Relaxed structures: Pmn21 Cu2HgSiS4(010) on P-3m1 ZrS2(0001)

1 cell of Cu2HgSiS4(010) on 4 of ZrS2(0001), with [001] along [1-100]; the film is strained by +1.9% and −3.0% in the plane and +0.9% along its normal. The learned potential PET-MAD placed the film on the substrate, for up to three pairs of terminations. DFT then relaxed up to 6 Å on each side of the interface, with the rest of the substrate held and the rest of the film rigid, and the same atoms of each slab alone.

The interface (16 Cu, 8 Hg, 64 S, 8 Si and 16 Zr atoms), relaxed in r2SCAN+rVV10:
112
Lattice="0 6.3703 0 -7.3558 0 0 0 0 60.48" pbc="T T F"
S -5.518 1.054 6.943
S -1.84 1.054 6.943
S -3.679 4.239 6.943
S -0.001 4.239 6.943
Zr -5.521 3.173 8.382
Zr -1.843 3.173 8.382
Zr -3.681 6.358 8.382
Zr -0.004 6.358 8.382
S -3.678 2.119 9.815
S 0 2.119 9.815
S -5.517 5.305 9.815
S -1.839 5.305 9.815
S -5.517 1.062 12.737
S -1.839 1.062 12.737
S -3.678 4.247 12.737
S 0 4.247 12.737
Zr -3.678 0 14.178
Zr 0 0 14.178
Zr -5.517 3.185 14.178
Zr -1.839 3.185 14.178
S -3.678 2.123 15.619
S 0 2.123 15.619
S -5.517 5.309 15.619
S -1.839 5.309 15.619
S -5.517 1.062 18.594
S -1.839 1.062 18.594
S -3.678 4.247 18.594
S 0 4.247 18.594
Zr -3.678 0 20.035
Zr 0 0 20.035
Zr -5.517 3.185 20.035
Zr -1.839 3.185 20.035
S -3.678 2.123 21.476
S 0 2.123 21.476
S -5.517 5.309 21.476
S -1.839 5.309 21.476
S -5.512 1.097 24.385
S -1.835 1.106 24.389
S -7.345 4.214 24.413
S -3.68 4.214 24.413
Zr -7.351 6.367 25.787
Zr -3.675 6.367 25.788
Zr -5.512 3.192 25.879
Zr -1.835 3.201 25.869
S -5.513 5.343 27.242
S -1.834 5.343 27.203
S -7.345 2.099 27.358
S -3.68 2.099 27.359
Cu -3.631 2.306 29.741
Cu -0.039 2.306 29.737
S -3.521 4.56 29.827
S -0.147 4.56 29.827
S -1.834 1.14 30.487
Si -1.834 5.356 30.786
S -5.513 1.671 30.926
Hg -5.511 5.527 31.015
Hg -1.835 2.353 32.758
S -1.835 4.874 32.879
Si -5.513 2.23 33.027
S -5.514 4.344 33.3
Cu -7.346 5.495 34.028
Cu -3.681 5.497 34.022
S -7.181 1.39 34.075
S -3.845 1.391 34.075
S -3.499 4.556 36.121
S -0.172 4.552 36.125
Cu -7.337 2.272 36.218
Cu -3.682 2.278 36.216
S -1.838 1.169 36.995
Si -1.838 5.404 37.163
Hg -5.514 5.512 37.402
S -5.513 1.674 37.462
S -1.834 4.859 39.241
Hg -1.83 2.324 39.304
Si -5.511 2.218 39.54
S -5.513 4.353 39.71
Cu -3.659 5.458 40.485
Cu -0.005 5.46 40.486
S -7.173 1.369 40.582
S -3.847 1.367 40.58
S -3.499 4.556 42.6
S -0.172 4.552 42.604
Cu -7.337 2.272 42.697
Cu -3.682 2.278 42.695
S -1.838 1.169 43.474
Si -1.838 5.404 43.642
S -5.513 1.674 43.941
Hg -5.514 5.512 43.881
S -1.834 4.859 45.72
Hg -1.83 2.324 45.783
Si -5.511 2.218 46.019
S -5.513 4.353 46.189
Cu -3.659 5.458 46.964
Cu -0.005 5.46 46.965
S -7.173 1.369 47.061
S -3.847 1.367 47.059
S -3.542 4.553 49.07
S -0.121 4.553 49.071
Cu -7.324 2.272 49.18
Cu -3.694 2.273 49.177
S -1.832 1.155 49.901
Si -1.833 5.392 50.04
S -5.508 1.709 50.436
Hg -5.511 5.523 50.492
S -1.831 4.78 52.093
Hg -1.831 2.224 52.285
Si -5.51 2.152 52.563
Cu -7.242 5.618 52.779
Cu -3.773 5.616 52.775
S -5.508 4.268 52.972
S -7.188 1.317 53.553
S -3.832 1.315 53.551

The strained slab of Pmn21 Cu2HgSiS4(010) alone (16 Cu, 8 Hg, 32 S and 8 Si atoms), relaxed in r2SCAN+rVV10:
64
Lattice="0 6.3703 0 -7.3558 0 0 0 0 38.4" pbc="T T F"
S -3.506 4.485 7.23
S -0.162 4.485 7.229
S -1.834 1.064 7.845
Cu -3.568 2.407 7.996
Cu -0.1 2.407 7.997
Si -1.834 5.302 8.247
Hg -5.512 5.372 8.494
S -5.512 1.562 8.682
Hg -1.834 2.29 10.308
S -1.834 4.856 10.363
Si -5.512 2.185 10.735
S -5.513 4.318 10.87
Cu -3.653 5.441 11.607
Cu -0.017 5.44 11.613
S -7.215 1.35 11.717
S -3.809 1.351 11.717
S -3.499 4.533 13.73
S -0.172 4.529 13.734
Cu -7.337 2.249 13.826
Cu -3.682 2.255 13.825
S -1.838 1.147 14.604
Si -1.838 5.381 14.772
Hg -5.514 5.489 15.011
S -5.513 1.652 15.07
Hg -1.83 2.301 16.913
S -1.834 4.837 16.85
Si -5.511 2.195 17.149
S -5.513 4.33 17.319
Cu -3.659 5.435 18.094
Cu -0.005 5.438 18.095
S -7.173 1.347 18.191
S -3.847 1.345 18.189
S -3.499 4.533 20.209
S -0.172 4.529 20.213
Cu -7.337 2.249 20.305
Cu -3.682 2.255 20.304
S -1.838 1.147 21.083
Si -1.838 5.381 21.251
S -5.513 1.652 21.55
Hg -5.514 5.489 21.49
S -1.834 4.837 23.329
Hg -1.83 2.301 23.392
Si -5.511 2.195 23.628
S -5.513 4.33 23.798
Cu -3.659 5.435 24.573
Cu -0.005 5.438 24.574
S -7.173 1.347 24.67
S -3.847 1.345 24.668
S -3.542 4.53 26.679
S -0.121 4.531 26.68
Cu -7.324 2.249 26.789
Cu -3.693 2.251 26.786
S -1.832 1.133 27.51
Si -1.833 5.369 27.649
S -5.508 1.687 28.045
Hg -5.511 5.501 28.101
S -1.831 4.757 29.702
Hg -1.831 2.201 29.894
Si -5.51 2.129 30.172
Cu -7.242 5.595 30.388
Cu -3.773 5.593 30.384
S -5.508 4.245 30.581
S -7.187 1.294 31.162
S -3.832 1.292 31.16
